Relaxed structures: Fm-3m Pt(111) on P4/mcc TaTe4(100)

20 cells of Pt(111) on 3 of TaTe4(100), with [1-21] along [011]; the film is strained by +3.4% and −2.7% in the plane and −0.3% along its normal. The learned potential PET-MAD placed the film on the substrate, for up to three pairs of terminations. DFT then relaxed up to 6 Å on each side of the interface, with the rest of the substrate held and the rest of the film rigid, and the same atoms of each slab alone.

The interface (Pt120Ta12Te48), relaxed in r2SCAN+rVV10:
180
Lattice="6.5517 6.8657 0 -13.1033 6.8657 0 0 0 38.4" pbc="T T F"
Te -5.926 3.435 7.144
Te 0.626 3.435 7.144
Te -7.179 6.869 7.141
Te -0.628 6.869 7.141
Te 5.924 6.869 7.141
Te -5.926 10.301 7.144
Te -2.089 3.437 8.25
Te -8.64 10.303 8.25
Te -2.089 10.303 8.25
Te -11.018 6.869 8.254
Te -4.467 6.869 8.254
Te 2.085 6.869 8.254
Ta -0.001 1.724 9.348
Ta -6.555 5.157 9.346
Ta -0.003 5.157 9.346
Ta -6.553 8.59 9.348
Ta -0.001 8.59 9.348
Ta -6.555 12.023 9.346
Te -4.4 3.44 10.219
Te 2.152 3.44 10.219
Te -8.705 6.871 10.222
Te -2.153 6.871 10.222
Te 4.398 6.871 10.222
Te -4.4 10.306 10.219
Te -1.027 3.436 11.449
Te -12.079 6.868 11.447
Te -5.528 6.868 11.447
Te 1.024 6.868 11.447
Te -7.579 10.302 11.449
Te -1.027 10.301 11.449
Te -5.573 3.394 13.521
Te -7.536 6.833 13.519
Te 0.971 3.342 13.659
Te -0.866 6.797 13.653
Te 5.573 6.904 13.654
Te -5.699 10.315 13.668
Te -4.371 6.778 14.686
Te -2.177 10.308 14.684
Te -2.177 3.314 14.834
Te -10.932 6.935 14.842
Te 1.992 6.795 15.059
Te -8.537 10.304 15.074
Ta -6.551 5.108 15.615
Ta -0.015 4.883 15.733
Ta -6.497 8.316 15.671
Ta -0.057 8.75 15.672
Ta -6.544 12.242 15.746
Ta -0.007 1.692 15.838
Te -1.978 6.797 16.637
Te -4.592 10.298 16.631
Te -4.499 3.428 16.735
Te -8.615 6.792 16.735
Te 2.128 3.458 16.995
Te 4.399 6.799 16.977
Te -1.152 10.35 17.732
Te -5.431 6.733 17.752
Te -0.997 3.397 17.953
Te -12.141 6.847 17.972
Te -7.222 9.895 18.106
Te 0.662 7.239 18.189
Pt 2.899 3.682 19.756
Pt 3.558 6.571 19.799
Pt -3.671 7.209 19.933
Pt -2.986 9.95 19.945
Pt -1.064 7.875 20.04
Pt -0.421 0.355 20.101
Pt -2.369 2.446 20.081
Pt 0.311 3.017 20.126
Pt -6.886 3.782 20.116
Pt -4.287 4.472 20.073
Pt -1.713 5.195 20.101
Pt 1.02 5.604 20.135
Pt -8.909 5.809 20.081
Pt -6.321 6.509 20.12
Pt -10.826 7.838 20.078
Pt -8.28 8.534 20.081
Pt 1.637 8.645 20.115
Pt -5.606 9.264 20.07
Pt -7.659 11.447 20.118
Pt -4.933 11.927 20.096
Pt 3.933 4.939 22.272
Pt 2.05 6.976 22.314
Pt -5.182 7.692 22.348
Pt 4.623 7.67 22.302
Pt -2.566 8.355 22.258
Pt -9.793 9.076 22.31
Pt -4.504 10.409 22.337
Pt 0.697 1.483 22.385
Pt -3.868 2.888 22.374
Pt -1.263 3.583 22.396
Pt 1.368 4.208 22.365
Pt -5.854 4.943 22.372
Pt -3.23 5.651 22.357
Pt -10.428 6.304 22.397
Pt -0.574 6.318 22.365
Pt -7.823 7.016 22.367
Pt 0.061 9.049 22.374
Pt -7.152 9.765 22.365
Pt -1.923 11.108 22.353
Pt -6.504 12.48 22.387
Pt -0.841 1.98 24.598
Pt 1.792 2.676 24.6
Pt -5.419 3.369 24.609
Pt -2.795 4.072 24.615
Pt -0.167 4.74 24.614
Pt -7.385 5.424 24.596
Pt 2.451 5.426 24.58
Pt -4.759 6.119 24.603
Pt 5.048 6.111 24.577
Pt -11.973 6.788 24.612
Pt -2.137 6.818 24.579
Pt -9.348 7.508 24.605
Pt 0.496 7.481 24.6
Pt -6.719 8.172 24.595
Pt 3.098 8.177 24.581
Pt -4.097 8.859 24.581
Pt -1.492 9.534 24.569
Pt -8.694 10.246 24.575
Pt -6.061 10.907 24.603
Pt -3.448 11.602 24.611
Pt -0.389 0.408 26.823
Pt -2.355 2.468 26.823
Pt 0.266 3.155 26.823
Pt -6.941 3.841 26.823
Pt 2.887 3.841 26.823
Pt -4.32 4.528 26.823
Pt -1.699 5.214 26.823
Pt -8.906 5.901 26.823
Pt 0.921 5.901 26.823
Pt -6.286 6.588 26.823
Pt 3.542 6.588 26.823
Pt -3.665 7.274 26.823
Pt -10.872 7.961 26.823
Pt -1.044 7.961 26.823
Pt -8.251 8.647 26.823
Pt 1.576 8.647 26.823
Pt -5.63 9.334 26.823
Pt -3.01 10.02 26.823
Pt -7.596 11.394 26.823
Pt -4.975 12.08 26.823
Pt 0.705 1.571 29.06
Pt -3.881 2.945 29.06
Pt -1.261 3.631 29.06
Pt 1.36 4.318 29.06
Pt -5.847 5.004 29.06
Pt 3.981 5.004 29.06
Pt -3.226 5.691 29.06
Pt -10.433 6.378 29.06
Pt -0.605 6.378 29.06
Pt -7.812 7.064 29.06
Pt 2.015 7.064 29.06
Pt -5.192 7.751 29.06
Pt 4.636 7.751 29.06
Pt -2.571 8.437 29.06
Pt -9.778 9.124 29.06
Pt 0.05 9.124 29.06
Pt -7.157 9.81 29.06
Pt -4.536 10.497 29.06
Pt -1.916 11.184 29.06
Pt -6.502 12.557 29.06
Pt -0.82 2.042 31.338
Pt 1.801 2.728 31.338
Pt -5.406 3.415 31.338
Pt -2.785 4.101 31.338
Pt -0.164 4.788 31.338
Pt -7.371 5.474 31.338
Pt 2.456 5.474 31.338
Pt -4.751 6.161 31.338
Pt 5.077 6.161 31.338
Pt -11.957 6.848 31.338
Pt -2.13 6.848 31.338
Pt -9.337 7.534 31.338
Pt 0.491 7.534 31.338
Pt -6.716 8.221 31.338
Pt 3.111 8.221 31.338
Pt -4.095 8.907 31.338
Pt -1.475 9.594 31.338
Pt -8.682 10.28 31.338
Pt -6.061 10.967 31.338
Pt -3.44 11.654 31.338

The strained slab of Fm-3m Pt(111) alone (Pt120), relaxed in r2SCAN+rVV10:
120
Lattice="6.5517 6.8657 0 -13.1033 6.8657 0 0 0 25.6" pbc="T T F"
Pt -0.418 0.296 7.202
Pt -2.383 2.356 7.202
Pt 0.238 3.041 7.202
Pt -6.969 3.726 7.202
Pt 2.858 3.728 7.202
Pt -4.348 4.411 7.202
Pt -1.728 5.101 7.202
Pt -8.934 5.786 7.202
Pt 0.893 5.786 7.202
Pt -6.313 6.471 7.203
Pt 3.513 6.475 7.202
Pt -3.693 7.159 7.202
Pt -10.9 7.847 7.202
Pt -1.072 7.845 7.202
Pt -8.279 8.533 7.203
Pt 1.548 8.532 7.202
Pt -5.658 9.218 7.203
Pt -3.038 9.905 7.202
Pt -7.624 11.28 7.203
Pt -5.003 11.966 7.202
Pt 0.677 1.479 9.469
Pt -3.909 2.851 9.47
Pt -1.288 3.538 9.47
Pt 1.333 4.225 9.469
Pt -5.874 4.91 9.47
Pt 3.953 4.912 9.469
Pt -3.254 5.597 9.469
Pt -10.46 6.285 9.469
Pt -0.633 6.284 9.47
Pt -7.839 6.971 9.469
Pt 1.988 6.97 9.47
Pt -5.219 7.657 9.469
Pt 4.608 7.658 9.469
Pt -2.599 8.344 9.469
Pt -9.805 9.031 9.469
Pt 0.022 9.029 9.469
Pt -7.184 9.718 9.469
Pt -4.564 10.404 9.469
Pt -1.943 11.09 9.469
Pt -6.529 12.464 9.469
Pt -0.842 1.98 11.698
Pt 1.779 2.667 11.698
Pt -5.428 3.354 11.698
Pt -2.807 4.041 11.698
Pt -0.186 4.727 11.698
Pt -7.393 5.414 11.698
Pt 2.435 5.413 11.698
Pt -4.773 6.101 11.697
Pt 5.055 6.1 11.697
Pt -11.979 6.787 11.697
Pt -2.152 6.787 11.698
Pt -9.359 7.474 11.697
Pt 0.469 7.473 11.698
Pt -6.738 8.16 11.697
Pt 3.09 8.159 11.698
Pt -4.117 8.847 11.697
Pt -1.497 9.533 11.697
Pt -8.703 10.22 11.698
Pt -6.083 10.906 11.697
Pt -3.462 11.593 11.697
Pt -0.398 0.408 13.918
Pt -2.363 2.468 13.918
Pt 0.257 3.155 13.918
Pt -6.95 3.841 13.918
Pt 2.878 3.841 13.918
Pt -4.329 4.528 13.918
Pt -1.708 5.214 13.918
Pt -8.915 5.901 13.918
Pt 0.912 5.901 13.918
Pt -6.294 6.588 13.918
Pt 3.533 6.588 13.918
Pt -3.674 7.274 13.918
Pt -10.881 7.961 13.918
Pt -1.053 7.961 13.918
Pt -8.26 8.647 13.918
Pt 1.568 8.647 13.918
Pt -5.639 9.334 13.918
Pt -3.019 10.02 13.918
Pt -7.605 11.394 13.918
Pt -4.984 12.08 13.918
Pt 0.696 1.571 16.155
Pt -3.89 2.945 16.155
Pt -1.269 3.631 16.155
Pt 1.351 4.318 16.155
Pt -5.856 5.004 16.155
Pt 3.972 5.004 16.155
Pt -3.235 5.691 16.155
Pt -10.442 6.378 16.155
Pt -0.614 6.378 16.155
Pt -7.821 7.064 16.155
Pt 2.006 7.064 16.155
Pt -5.2 7.751 16.155
Pt 4.627 7.751 16.155
Pt -2.58 8.437 16.155
Pt -9.787 9.124 16.155
Pt 0.041 9.124 16.155
Pt -7.166 9.81 16.155
Pt -4.545 10.497 16.155
Pt -1.925 11.183 16.155
Pt -6.511 12.557 16.155
Pt -0.828 2.042 18.433
Pt 1.792 2.728 18.433
Pt -5.414 3.415 18.433
Pt -2.794 4.101 18.433
Pt -0.173 4.788 18.433
Pt -7.38 5.474 18.433
Pt 2.448 5.474 18.433
Pt -4.759 6.161 18.433
Pt 5.068 6.161 18.433
Pt -11.966 6.848 18.433
Pt -2.139 6.848 18.433
Pt -9.345 7.534 18.433
Pt 0.482 7.534 18.433
Pt -6.725 8.221 18.433
Pt 3.103 8.221 18.433
Pt -4.104 8.907 18.433
Pt -1.483 9.594 18.433
Pt -8.69 10.28 18.433
Pt -6.07 10.967 18.433
Pt -3.449 11.654 18.433
